Relaxed point defects in SeTeZn2 (I-42d)

Each is one defect in a periodic cell, named by the atoms that it adds and removes. Nearby atoms may have rearranged, and its site needn't be the most stable one. Unless it was free, the lattice is the bulk crystal's, which may come from another functional.

One interstitial H atom (HSe12Te12Zn24, charge +1), loosely relaxed in r2SCAN:
49
Lattice="2.9448 -8.8345 -5.8854 2.9448 8.8345 -5.8854 8.8345 -2.9448 5.8854" pbc="T T T"
Se 5.895 -2.966 -8.807
Te 8.88 -0.043 -8.768
Se 5.853 3.023 -8.739
Zn 4.386 -4.261 -7.349
Zn 7.325 -1.618 -7.316
Zn 4.418 1.581 -7.311
Te 5.931 -5.864 -5.911
Se 2.951 -2.927 -5.884
Se 8.845 -2.933 -5.884
Te 5.896 -0.001 -5.857
Te 11.805 -0.021 -5.879
Se 8.835 2.933 -5.886
Te 5.858 5.905 -5.855
H 3.569 -8.09 -5.367
Zn 7.535 -4.387 -4.4
Zn 4.29 -1.476 -4.396
Zn 10.173 -1.47 -4.41
Zn 7.51 1.478 -4.4
Zn 4.261 4.391 -4.405
Zn 13.297 -4.524 -4.328
Zn 4.694 -6.926 -3.942
Se 2.949 0.006 -2.955
Te 11.748 2.889 -2.991
Se 8.784 5.863 -2.992
Se 8.835 -5.893 -2.937
Te 5.895 -2.949 -2.932
Te 11.784 -2.938 -2.933
Se 8.837 -0.009 -2.949
Te 5.879 2.935 -2.94
Zn 10.205 -10.399 -1.605
Zn 1.54 -1.454 -1.617
Zn 10.298 -4.553 -1.469
Zn 7.38 -1.338 -1.482
Zn 4.445 1.29 -1.472
Zn 10.296 1.305 -1.467
Zn 7.337 4.555 -1.474
Zn 7.403 -7.217 -1.431
Zn 4.431 -4.495 -1.396
Se 11.58 5.639 -0.237
Te 8.832 -2.95 -0.002
Se 5.91 -0.01 -0.003
Se 11.777 -0.006 -0.002
Te 8.805 2.922 -0.019
Zn 10.462 -7.353 1.428
Zn 7.22 -4.422 1.447
Zn 4.562 -1.461 1.425
Zn 10.442 -1.478 1.445
Zn 7.213 1.47 1.484
Te 8.849 -0.002 2.932

One interstitial H atom (HSe12Te12Zn24, charge -1), loosely relaxed in r2SCAN:
49
Lattice="2.9448 -8.8345 -5.8854 2.9448 8.8345 -5.8854 8.8345 -2.9448 5.8854" pbc="T T T"
Se 5.875 -2.947 -8.847
Te 8.82 0.002 -8.832
Zn 4.401 -4.288 -7.368
Zn 7.337 -1.607 -7.375
Zn 4.439 1.631 -7.411
Te 5.902 -5.857 -5.877
Se 2.966 -2.958 -5.858
Se 8.807 -2.964 -5.94
Te 5.845 -0.013 -5.931
Se 3.022 2.885 -5.851
Zn 10.187 -1.489 -4.545
Zn 7.466 1.485 -4.518
Zn 4.285 -7.349 -4.436
Zn 13.387 -4.379 -4.414
Zn 7.46 -4.344 -4.359
Zn 4.326 -1.51 -4.356
Zn 4.298 4.413 -4.408
Se 8.843 -0.003 -3.182
Se 2.978 -5.864 -2.961
Te 11.754 -2.917 -2.96
Te 5.901 2.92 -2.955
Se 8.819 -5.866 -2.926
Se 2.948 -0.043 -2.905
Te 5.997 -2.813 -2.835
Te 11.688 2.805 -2.811
Zn 10.349 -10.426 -1.507
Zn 7.347 -7.214 -1.477
Zn 10.337 -4.581 -1.454
Zn 4.482 -4.486 -1.537
Zn 1.427 -1.403 -1.513
Zn 4.393 1.337 -1.471
Zn 7.353 4.581 -1.526
Zn 7.758 -0.993 -1.156
Zn 9.918 0.964 -1.142
H 8.842 -0.019 -0.271
Te 8.875 -8.818 -0.051
Se 5.884 -5.867 -0.027
Te 2.951 -2.958 -0.008
Se 0.015 0.002 -0.017
Se 5.824 0.041 0.038
Te 8.786 3.048 0.023
Te 8.873 -3.067 0.068
Zn 10.401 -7.32 1.514
Zn 7.266 -4.519 1.546
Zn 4.541 -1.483 1.471
Zn 10.493 -1.534 1.465
Zn 7.184 1.52 1.464
Se 5.912 -2.94 2.924
Te 8.85 0.009 2.89

One interstitial H atom (HSe12Te12Zn24, atomic moments summing to 0.6 μB), relaxed in r2SCAN:
49
Lattice="2.9448 -8.8345 -5.8854 2.9448 8.8345 -5.8854 8.8345 -2.9448 5.8854" pbc="T T T"
Se 5.888 0.004 -11.758
Se 5.877 -2.953 -8.821
Te 8.829 0.002 -8.829
Zn 7.356 -1.612 -7.371
Zn 4.44 1.617 -7.391
Zn 4.406 -4.265 -7.321
Te 5.906 -5.864 -5.855
Se 8.826 -2.969 -5.925
Te 5.864 -0.015 -5.916
Se 2.985 2.904 -5.866
Te 5.888 5.881 -5.881
Se 2.944 -2.935 -5.833
Zn 10.207 -1.521 -4.507
Zn 7.457 1.507 -4.51
Zn 4.285 -7.351 -4.416
Zn 7.51 -4.378 -4.373
Zn 13.398 -4.406 -4.398
Zn 4.314 -1.478 -4.362
Zn 4.281 4.419 -4.4
Se 8.83 -0.012 -3.143
Te 5.881 2.916 -2.955
Se 2.968 -5.866 -2.943
Se 8.825 -5.876 -2.903
Te 5.978 -2.856 -2.865
Te 11.77 -2.94 -2.947
Se 2.945 -0.027 -2.897
Te 11.703 2.876 -2.85
Se 8.832 5.885 -2.935
Zn 10.328 -10.447 -1.483
Zn 7.346 -7.226 -1.465
Zn 4.454 -4.503 -1.501
Zn 1.437 -1.362 -1.458
Zn 7.347 4.538 -1.505
Zn 10.328 -4.563 -1.449
Zn 10.133 1.151 -1.357
Zn 4.408 1.333 -1.443
Zn 7.542 -1.174 -1.349
H 8.856 -0.016 -0.556
Te 8.863 -8.826 -0.022
Se 5.887 -5.866 -0.022
Se 5.874 0.028 0.049
Te 8.807 2.975 0.026
Te 8.867 -2.992 0.067
Zn 10.412 -7.34 1.516
Zn 7.216 -4.465 1.521
Zn 4.544 -1.486 1.479
Zn 10.487 -1.493 1.5
Zn 7.208 1.504 1.517
Te 8.855 0.01 2.947
